Computed properties of BeCuAgGeS4 (I-4)

This crystal was modelled from BeCu2GeSe4 (I-42m; itself a constructed crystal) by replacing 50% of the Cu by Ag in an ordered pattern, then replacing Se by S.

Method
The geometry is from r2SCAN (our DFT code, 500 eV cutoff) under symmetry constraints. Single-point runs followed with the hybrid HISS+SOC (our DFT code). Values from the hybrid HSE06 (our DFT code) and PBEsol (our DFT code) follow a separate relaxation.

Computing times, on virtual CPUs of a shared AMD EPYC server
Method | k-points | One run
r2SCAN (our DFT code) | 9×9×9 | 2.5 min on 1 CPU
PBEsol (our DFT code) | 9×9×9 | 87 s on 1 CPU
MVS (VASP) | 9×9×9 | not given
r2SCAN+SOC (our DFT code) | 9×9×9 | 2.1 min on 2 CPUs
HISS+SOC (our DFT code) | 5×5×5 | 2.7 min on 8 CPUs
HSE06 (our DFT code) | 9×9×9 | 52 s on 12 CPUs
One run is the wall time to compute the 8-atom cell from scratch, at fixed geometry with those k-points, plus any analysis of its bands, orbitals and charges, which differs between methods.

The formation energy's elemental references include the S8 molecule. HISS is a doubly range-separated hybrid on PBE, with exact exchange only at middle range.

Properties
Property | Method and value
Band gap (eV) | r2SCAN gives 0.81, HSE06 gives 1.71, PBEsol gives 0.38, HISS+SOC gives 2.08
Formation energy (eV/atom) | r2SCAN gives −0.535, HSE06 gives −0.531, PBEsol gives −0.459
Volume per atom (Å³) | r2SCAN gives 18.47, HSE06 gives 18.61, PBEsol gives 18.03
Harmonic-mean hole mass (m_e) | r2SCAN gives 0.44, HSE06 gives 0.48
Highest TO phonon at Γ (cm⁻¹) | r2SCAN gives 533, PBEsol gives 543

In r2SCAN the gap is direct; the valence edge is mainly S p and Cu d; the conduction edge is mainly S p, Ge s and S s.

Stability
At 0 K, r2SCAN finds no imaginary vibration at the zone centre.

Structure
{"space_group": "I-4 (No. 82)", "abc_angstrom": [5.116, 5.116, 11.287], "angles": [90, 90, 90], "sites": [["Be", "2a", 0, 0, 0], ["Ag", "2d", 0.5, 0, 0.25], ["Cu", "2c", 0, 0.5, 0.25], ["Ge", "2b", 0, 0, 0.5], ["S", "8g", 0.2427, 0.2754, 0.3887]]}

Be has 4 S at 2.15 Å; Cu has 4 S at 2.30 Å; Ag has 4 S at 2.48 Å.